Relaxed surfaces of Ta2TeSe2 (P21/m)

Miller indices refer to the conventional cell with roughly a = 6.8 Å, b = 3.5 Å, c = 9.6 Å, beta = 105.1°. A slab's termination, or an adsorbate's site, needn't be the most stable one. Unless it was free, the lattice is the bulk crystal's, which may come from another functional.

A (10-1) slab (8 Se, 8 Ta and 4 Te atoms), relaxed in RPBE:
20
Lattice="3.5682 0 0 0 10.2377 0 0 0 25.1562" pbc="T T F"
Te 2.676 7.633 7.423
Se 0.892 0.736 7.613
Se 2.676 3.811 8.145
Ta 0.892 5.681 8.588
Ta 0.892 9.016 9.314
Ta 2.676 1.3 9.419
Ta 2.676 4.761 10.632
Se 0.892 6.673 10.944
Se 2.676 9.591 11.091
Te 0.892 2.577 11.405
Te 2.676 4.815 13.751
Se 0.892 8.039 14.065
Se 2.676 0.719 14.212
Ta 0.892 2.631 14.524
Ta 0.892 6.092 15.737
Ta 2.676 8.613 15.842
Ta 2.676 1.711 16.568
Se 0.892 3.581 17.011
Se 2.676 6.656 17.543
Te 0.892 9.996 17.733

A (10-1) slab with H added as an adsorbate (1 H, 16 Se, 16 Ta and 8 Te atoms), relaxed in RPBE with the first 24 atoms held:
41
Lattice="7.1363 0 0 0 10.2377 0 0 0 25.1562" pbc="T T F"
Te 2.676 7.633 6.173
Te 6.244 7.633 6.173
Se 0.892 0.736 6.363
Se 4.46 0.736 6.363
Se 2.676 3.811 6.895
Se 6.244 3.811 6.895
Ta 0.892 5.681 7.338
Ta 4.46 5.681 7.338
Ta 0.892 9.016 8.064
Ta 4.46 9.016 8.064
Ta 2.676 1.3 8.169
Ta 6.244 1.3 8.169
Ta 2.676 4.761 9.382
Ta 6.244 4.761 9.382
Se 0.892 6.673 9.694
Se 4.46 6.673 9.694
Se 2.676 9.591 9.841
Se 6.244 9.591 9.841
Te 0.892 2.577 10.155
Te 4.46 2.577 10.155
Te 2.676 4.815 12.501
Te 6.244 4.815 12.501
Se 0.892 8.039 12.815
Se 4.46 8.039 12.815
Se 2.676 0.732 12.969
Se 6.245 0.763 12.988
Ta 0.911 2.662 13.272
Ta 4.441 2.662 13.272
Ta 1.057 6.078 14.481
Ta 4.296 6.078 14.481
Ta 2.677 8.612 14.592
Ta 6.244 8.728 14.597
Ta 2.676 1.71 15.325
Ta 6.244 1.727 15.425
Se 0.928 3.606 15.749
Se 4.425 3.606 15.749
Se 6.245 6.678 16.15
Se 2.676 6.755 16.377
Te 0.922 9.994 16.511
Te 4.43 9.994 16.511
H 6.244 1.839 17.232

A (10-1) slab with H added as an adsorbate (1 H, 16 Se, 16 Ta and 8 Te atoms), relaxed in RPBE with the first 24 atoms held:
41
Lattice="7.1363 0 0 0 10.2377 0 0 0 25.1562" pbc="T T F"
Te 2.676 7.633 6.173
Te 6.244 7.633 6.173
Se 0.892 0.736 6.363
Se 4.46 0.736 6.363
Se 2.676 3.811 6.895
Se 6.244 3.811 6.895
Ta 0.892 5.681 7.338
Ta 4.46 5.681 7.338
Ta 0.892 9.016 8.064
Ta 4.46 9.016 8.064
Ta 2.676 1.3 8.169
Ta 6.244 1.3 8.169
Ta 2.676 4.761 9.382
Ta 6.244 4.761 9.382
Se 0.892 6.673 9.694
Se 4.46 6.673 9.694
Se 2.676 9.591 9.841
Se 6.244 9.591 9.841
Te 0.892 2.577 10.155
Te 4.46 2.577 10.155
Te 2.676 4.815 12.501
Te 6.244 4.815 12.501
Se 0.892 8.039 12.815
Se 4.46 8.039 12.815
Se 2.676 0.754 12.992
Se 6.244 0.785 12.99
Ta 0.907 2.681 13.307
Ta 4.446 2.681 13.307
Ta 1.163 6.096 14.561
Ta 4.189 6.096 14.561
Ta 2.676 8.643 14.625
Ta 6.244 8.752 14.6
H 2.676 5.14 14.95
Ta 2.676 1.764 15.347
Ta 6.244 1.784 15.353
Se 0.905 3.625 15.821
Se 4.447 3.625 15.821
Se 6.244 6.693 16.112
Te 0.879 10.071 16.485
Te 4.473 10.071 16.485
Se 2.676 6.959 16.567

A (10-1) slab with OH added as an adsorbate (1 H, 1 O, 16 Se, 16 Ta and 8 Te atoms), relaxed in RPBE with the first 24 atoms held:
42
Lattice="7.1363 0 0 0 10.2377 0 0 0 25.1562" pbc="T T F"
Te 2.676 7.633 6.173
Te 6.244 7.633 6.173
Se 0.892 0.736 6.363
Se 4.46 0.736 6.363
Se 2.676 3.811 6.895
Se 6.244 3.811 6.895
Ta 0.892 5.681 7.338
Ta 4.46 5.681 7.338
Ta 0.892 9.016 8.064
Ta 4.46 9.016 8.064
Ta 2.676 1.3 8.169
Ta 6.244 1.3 8.169
Ta 2.676 4.761 9.382
Ta 6.244 4.761 9.382
Se 0.892 6.673 9.694
Se 4.46 6.673 9.694
Se 2.676 9.591 9.841
Se 6.244 9.591 9.841
Te 0.892 2.577 10.155
Te 4.46 2.577 10.155
Te 2.676 4.815 12.501
Te 6.244 4.815 12.501
Se 0.892 8.039 12.815
Se 4.46 8.039 12.815
Se 6.245 0.744 13.008
Se 2.676 0.773 13.124
Ta 0.872 2.663 13.335
Ta 4.484 2.663 13.33
Ta 0.81 6.079 14.473
Ta 4.542 6.078 14.47
Ta 6.244 8.581 14.593
Ta 2.675 8.683 14.602
Ta 6.244 1.722 15.371
Ta 2.67 1.743 15.618
Se 4.511 3.663 15.746
Se 0.84 3.661 15.755
Se 2.677 6.656 16.212
Se 6.244 6.687 16.336
Te 0.829 9.896 16.498
Te 4.518 9.9 16.498
O 2.692 1.867 17.629
H 2.575 2.713 18.084

A (10-1) slab with OH added as an adsorbate (1 H, 1 O, 16 Se, 16 Ta and 8 Te atoms), relaxed in RPBE with the first 24 atoms held:
42
Lattice="7.1363 0 0 0 10.2377 0 0 0 25.1562" pbc="T T F"
Te 2.676 7.633 6.173
Te 6.244 7.633 6.173
Se 0.892 0.736 6.363
Se 4.46 0.736 6.363
Se 2.676 3.811 6.895
Se 6.244 3.811 6.895
Ta 0.892 5.681 7.338
Ta 4.46 5.681 7.338
Ta 0.892 9.016 8.064
Ta 4.46 9.016 8.064
Ta 2.676 1.3 8.169
Ta 6.244 1.3 8.169
Ta 2.676 4.761 9.382
Ta 6.244 4.761 9.382
Se 0.892 6.673 9.694
Se 4.46 6.673 9.694
Se 2.676 9.591 9.841
Se 6.244 9.591 9.841
Te 0.892 2.577 10.155
Te 4.46 2.577 10.155
Te 2.676 4.815 12.501
Te 6.244 4.815 12.501
Se 0.892 8.039 12.815
Se 4.46 8.039 12.815
Se 2.691 0.854 13.239
Se 6.216 0.888 13.213
Ta 0.898 2.725 13.505
Ta 4.439 2.782 13.486
Ta 1.147 6.083 14.434
Ta 4.235 6.077 14.499
Ta 2.743 8.64 14.624
Ta 6.143 8.728 14.62
O 0.853 9.361 15.413
Ta 2.654 1.888 15.641
Ta 6.255 1.925 15.615
Se 0.908 3.861 15.843
Se 4.431 3.74 15.95
Se 6.254 6.725 16.118
Se 2.658 6.845 16.417
H 0.854 9.703 16.353
Te 4.476 10.032 16.602
Te 0.876 1.237 17.801

A (10-1) slab (16 Se, 16 Ta and 8 Te atoms), relaxed in RPBE with the first 24 atoms held:
40
Lattice="7.1363 0 0 0 10.2377 0 0 0 25.1562" pbc="T T F"
Te 2.676 7.633 6.173
Te 6.244 7.633 6.173
Se 0.892 0.736 6.363
Se 4.46 0.736 6.363
Se 2.676 3.811 6.895
Se 6.244 3.811 6.895
Ta 0.892 5.681 7.338
Ta 4.46 5.681 7.338
Ta 0.892 9.016 8.064
Ta 4.46 9.016 8.064
Ta 2.676 1.3 8.169
Ta 6.244 1.3 8.169
Ta 2.676 4.761 9.382
Ta 6.244 4.761 9.382
Se 0.892 6.673 9.694
Se 4.46 6.673 9.694
Se 2.676 9.591 9.841
Se 6.244 9.591 9.841
Te 0.892 2.577 10.155
Te 4.46 2.577 10.155
Te 2.676 4.815 12.501
Te 6.244 4.815 12.501
Se 0.892 8.039 12.815
Se 4.46 8.039 12.815
Se 2.676 0.718 12.962
Se 6.244 0.718 12.962
Ta 0.892 2.631 13.275
Ta 4.46 2.631 13.275
Ta 0.891 6.089 14.49
Ta 4.461 6.089 14.49
Ta 2.676 8.609 14.592
Ta 6.244 8.608 14.593
Ta 2.676 1.705 15.319
Ta 6.244 1.705 15.319
Se 0.892 3.577 15.763
Se 4.46 3.577 15.763
Se 2.676 6.653 16.295
Se 6.244 6.652 16.297
Te 0.892 9.992 16.485
Te 4.46 9.992 16.485
